Relaxed surfaces of Cd5Ga5Zr16N8 (R3m)

Miller indices refer to the conventional cell with roughly a = 6.6 Å, c = 92.6 Å. A slab's termination, or an adsorbate's site, needn't be the most stable one. Unless it was free, the lattice is the bulk crystal's, which may come from another functional.

A (0001) slab with CO added as an adsorbate (CCd10Ga10N16OZr32), relaxed in r2SCAN with the first 36 atoms held:
70
Lattice="6.5573 0 0 -3.2787 5.6788 0 0 0 43.6254" pbc="T T F"
Cd 0 0 6.28
Cd -1.633 2.843 6.28
Cd 1.633 2.843 6.28
Cd 0 5.672 6.28
Zr 0 1.888 8.718
Zr 3.279 1.893 8.717
Zr -1.643 4.735 8.718
Zr 1.643 4.735 8.718
N 1.634 0.943 9.958
N 4.924 0.943 9.958
N 0 3.786 9.96
N 3.279 3.792 9.958
Zr -1.637 2.841 11.199
Zr 1.637 2.841 11.199
Zr 0 5.676 11.199
Zr 0 0 11.263
Cd 3.279 1.893 13.505
Ga 0 1.969 13.503
Ga -1.574 4.694 13.503
Ga 1.574 4.694 13.503
Zr 0 0 15.752
Zr -1.637 2.841 15.81
Zr 1.637 2.841 15.81
Zr 0 5.676 15.81
N 1.639 0.946 17.048
N 4.918 0.946 17.048
N 3.279 3.786 17.048
N 0 3.786 17.051
Zr 0 1.895 18.284
Zr 3.279 1.893 18.339
Zr -1.638 4.731 18.284
Zr 1.638 4.731 18.284
Cd 0 0 20.587
Ga -1.585 2.871 20.59
Ga 1.585 2.871 20.59
Ga 0 5.617 20.59
Zr 3.278 1.892 22.833
Zr -0.001 1.892 22.889
Zr -1.64 4.731 22.89
Zr 1.639 4.732 22.889
N 1.637 0.945 24.128
N 4.918 0.945 24.128
N -0.001 3.785 24.123
N 3.278 3.786 24.128
Zr -1.639 2.839 25.357
Zr 1.637 2.839 25.357
Zr -0.001 5.676 25.357
Zr 3.278 5.678 25.428
Cd 3.278 1.892 27.66
Ga 0 1.982 27.663
Ga -1.562 4.686 27.663
Ga 1.561 4.685 27.663
Zr 3.278 5.676 29.892
Zr -1.634 2.84 29.969
Zr 1.634 2.84 29.969
Zr 0 5.671 29.968
N 1.626 0.936 31.193
N 4.932 0.937 31.193
N -0.001 3.783 31.207
N 3.279 3.799 31.192
Zr 3.279 1.891 32.427
Zr 0 1.89 32.463
Zr -1.639 4.73 32.462
Zr 1.639 4.73 32.459
Ga -3.267 5.669 34.634
Cd 3.281 0.028 34.859
Cd 1.664 2.824 34.858
Cd 4.894 2.823 34.856
C 6.534 0.007 36.586
O 6.533 0.021 37.733

A (0001) slab with CO added as an adsorbate (CCd10Ga10N16OZr32), relaxed in r2SCAN with the first 36 atoms held:
70
Lattice="6.5573 0 0 -3.2787 5.6788 0 0 0 43.6254" pbc="T T F"
Cd 3.279 0.031 6.266
Cd 1.666 2.824 6.266
Cd 4.891 2.824 6.266
Ga 0 0 6.436
Zr 0 1.892 8.672
Zr 3.279 1.893 8.701
Zr -1.64 4.733 8.672
Zr 1.64 4.733 8.672
N 1.622 0.937 9.924
N 4.935 0.937 9.924
N 0 3.786 9.921
N 3.279 3.806 9.924
Zr 0 0 11.227
Zr -1.633 2.843 11.155
Zr 1.633 2.843 11.155
Zr 0 5.671 11.155
Cd 3.279 1.893 13.458
Ga 0 1.96 13.459
Ga -1.581 4.699 13.459
Ga 1.581 4.699 13.459
Zr 0 0 15.693
Zr -1.637 2.841 15.758
Zr 1.637 2.841 15.758
Zr 0 5.676 15.758
N 1.639 0.946 16.997
N 4.919 0.946 16.997
N 0 3.786 16.999
N 3.279 3.787 16.997
Zr 0 1.894 18.236
Zr -1.638 4.732 18.236
Zr 1.638 4.732 18.236
Zr 3.279 1.893 18.291
Cd 0 0 20.538
Ga -1.585 2.871 20.536
Ga 1.585 2.871 20.536
Ga 0 5.617 20.536
Zr -0.002 1.893 22.836
Zr 3.277 1.892 22.78
Zr -1.64 4.731 22.836
Zr 1.637 4.731 22.836
N 1.637 0.945 24.074
N 4.916 0.945 24.074
N -0.002 3.785 24.07
N 3.277 3.785 24.074
Zr -1.64 2.839 25.304
Zr 1.635 2.839 25.304
Zr -0.002 5.676 25.304
Zr 3.276 5.678 25.364
Cd 3.275 1.891 27.606
Ga -0.004 1.963 27.613
Ga -1.581 4.695 27.613
Ga 1.574 4.695 27.613
Zr -1.639 2.84 29.915
Zr 1.63 2.839 29.915
Zr -0.005 5.67 29.915
Zr 3.274 5.676 29.861
N 3.274 3.794 31.15
N 1.625 0.938 31.151
N 4.922 0.938 31.151
N -0.005 3.783 31.154
Zr -0.005 1.887 32.401
Zr 3.274 1.891 32.39
Zr -1.646 4.73 32.4
Zr 1.636 4.73 32.399
Cd 1.629 2.835 34.812
Cd 4.915 2.838 34.813
Cd -0.009 5.675 34.812
Cd 3.277 5.678 34.828
C 3.221 5.617 37.081
O 3.189 5.579 38.216

A (0001) slab with CO added as an adsorbate (CCd10Ga10N16OZr32), relaxed in r2SCAN with the first 36 atoms held:
70
Lattice="6.5573 0 0 -3.2787 5.6788 0 0 0 43.6254" pbc="T T F"
Cd 0 0 6.28
Cd -1.633 2.843 6.28
Cd 1.633 2.843 6.28
Cd 0 5.672 6.28
Zr 0 1.888 8.718
Zr 3.279 1.893 8.717
Zr -1.643 4.735 8.718
Zr 1.643 4.735 8.718
N 1.634 0.943 9.958
N 4.924 0.943 9.958
N 0 3.786 9.96
N 3.279 3.792 9.958
Zr -1.637 2.841 11.199
Zr 1.637 2.841 11.199
Zr 0 5.676 11.199
Zr 0 0 11.263
Cd 3.279 1.893 13.505
Ga 0 1.969 13.503
Ga -1.574 4.694 13.503
Ga 1.574 4.694 13.503
Zr 0 0 15.752
Zr -1.637 2.841 15.81
Zr 1.637 2.841 15.81
Zr 0 5.676 15.81
N 1.639 0.946 17.048
N 4.918 0.946 17.048
N 3.279 3.786 17.048
N 0 3.786 17.051
Zr 0 1.895 18.284
Zr 3.279 1.893 18.339
Zr -1.638 4.731 18.284
Zr 1.638 4.731 18.284
Cd 0 0 20.587
Ga -1.585 2.871 20.59
Ga 1.585 2.871 20.59
Ga 0 5.617 20.59
Zr 3.279 1.891 22.832
Zr 0.001 1.891 22.89
Zr -1.638 4.732 22.889
Zr 1.64 4.732 22.889
N 1.64 0.944 24.129
N 4.919 0.944 24.129
N 0.001 3.785 24.124
N 3.279 3.786 24.126
Zr -1.638 2.839 25.355
Zr 1.64 2.839 25.355
Zr -3.278 5.677 25.42
Zr 0.001 5.675 25.36
Cd 3.28 1.896 27.663
Ga 0.001 1.982 27.661
Ga -1.567 4.683 27.664
Ga 1.57 4.683 27.664
Zr -3.277 5.677 29.902
Zr -1.628 2.836 29.971
Zr 1.631 2.837 29.971
Zr 0.001 5.668 29.967
N 1.623 0.936 31.207
N 4.938 0.936 31.207
N 0.001 3.775 31.193
N 3.28 3.803 31.196
Zr 3.28 1.895 32.423
Zr -1.636 4.73 32.444
Zr 1.639 4.73 32.444
Zr 0.002 1.881 32.472
Ga 3.28 5.599 34.675
Cd 3.282 0.047 34.853
Cd 1.679 2.873 34.851
Cd 4.887 2.87 34.851
C 3.262 0.007 37.143
O 3.246 0.019 38.276
